Relaxed surfaces of GaPdF7 (P21/c)

Miller indices refer to the conventional cell with roughly a = 12.3 Å, b = 4.9 Å, c = 7.0 Å, beta = 94.2°. A slab's termination, or an adsorbate's site, needn't be the most stable one. Unless it was free, the lattice is the bulk crystal's, which may come from another functional.

A (100) slab (28 F, 4 Ga and 4 Pd atoms), relaxed in r2SCAN+rVV10:
36
Lattice="4.8304 0 0 0 7.0797 0 0 0 25.4075" pbc="T T F"
F 4.438 0.775 7.135
F 2.808 4.315 7.135
F 0.303 3.406 7.906
F 2.112 6.946 7.906
Pd 3.624 0.486 8.758
F 2.804 2.255 8.767
Pd 3.622 4.026 8.758
F 4.442 5.795 8.767
F 0.399 1.161 9.749
F 2.016 4.7 9.749
F 2.774 0.172 10.546
F 4.472 3.712 10.546
Ga 1.211 0.793 11.413
F 1.875 2.567 11.403
Ga 1.204 4.333 11.413
F 0.54 6.106 11.403
F 4.508 1.366 12.351
F 2.737 4.906 12.351
F 2.093 0.485 13.057
F 0.322 4.025 13.057
Ga 3.626 1.058 13.995
F 2.956 2.824 14.005
Ga 3.62 4.598 13.995
F 4.29 6.364 14.005
F 0.358 1.679 14.861
F 2.057 5.219 14.861
F 2.814 0.691 15.659
F 4.431 4.231 15.659
Pd 1.209 1.365 16.649
F 2.026 3.136 16.64
Pd 1.206 4.905 16.649
F 0.389 6.676 16.64
F 4.527 1.985 17.501
F 2.718 5.525 17.501
F 2.023 1.076 18.272
F 0.393 4.616 18.272

A (100) slab (56 F, 8 Ga and 8 Pd atoms), relaxed in r2SCAN+rVV10 with the first 40 atoms held:
72
Lattice="4.8304 0 0 0 7.0797 0 0 0 37.6413" pbc="T T F"
F 4.505 1.365 12.349
F 2.741 4.905 12.349
F 2.089 0.486 13.059
F 0.326 4.026 13.059
Ga 3.623 1.06 13.994
F 2.955 2.827 14.004
Ga 3.623 4.6 13.994
F 4.29 6.367 14.004
F 0.361 1.686 14.851
F 2.054 5.225 14.851
F 2.814 0.693 15.66
F 4.432 4.233 15.66
Pd 1.202 1.371 16.641
F 2.029 3.14 16.631
Pd 1.213 4.911 16.641
F 0.386 6.68 16.631
F 4.515 2.008 17.47
F 2.731 5.548 17.47
F 2.005 1.063 18.267
F 0.41 4.602 18.267
F 2.826 3.484 19.374
F 4.42 7.024 19.374
F 0.315 2.539 20.171
F 2.1 6.079 20.171
F 2.801 1.407 21.01
Pd 3.628 3.176 21.001
F 4.445 4.947 21.01
Pd 3.618 6.716 21.001
F 0.399 0.314 21.982
F 2.016 3.854 21.982
F 4.47 2.861 22.79
F 2.776 6.401 22.79
F 1.875 1.719 23.637
Ga 1.208 3.487 23.647
F 0.54 5.259 23.637
Ga 1.207 7.027 23.647
F 4.505 0.521 24.582
F 2.741 4.06 24.582
F 0.326 3.182 25.293
F 2.089 6.722 25.293
F 4.438 0.773 7.137
F 2.808 4.313 7.137
F 0.303 3.403 7.908
F 2.112 6.943 7.908
Pd 3.624 0.484 8.759
F 2.804 2.253 8.768
Pd 3.622 4.024 8.759
F 4.442 5.793 8.768
F 0.399 1.16 9.749
F 2.016 4.699 9.749
F 2.773 0.171 10.548
F 4.473 3.711 10.548
Ga 1.21 0.793 11.413
F 1.874 2.566 11.404
Ga 1.206 4.333 11.413
F 0.541 6.105 11.404
Ga 3.625 0.214 26.228
F 2.956 1.981 26.237
Ga 3.621 3.754 26.228
F 4.29 5.521 26.237
F 0.358 0.836 27.093
F 2.057 4.375 27.093
F 4.431 3.387 27.893
F 2.814 6.927 27.893
Pd 1.209 0.523 28.882
F 2.026 2.294 28.873
Pd 1.207 4.063 28.882
F 0.389 5.834 28.873
F 4.527 1.143 29.734
F 2.718 4.683 29.734
F 2.022 0.234 30.505
F 0.393 3.774 30.505
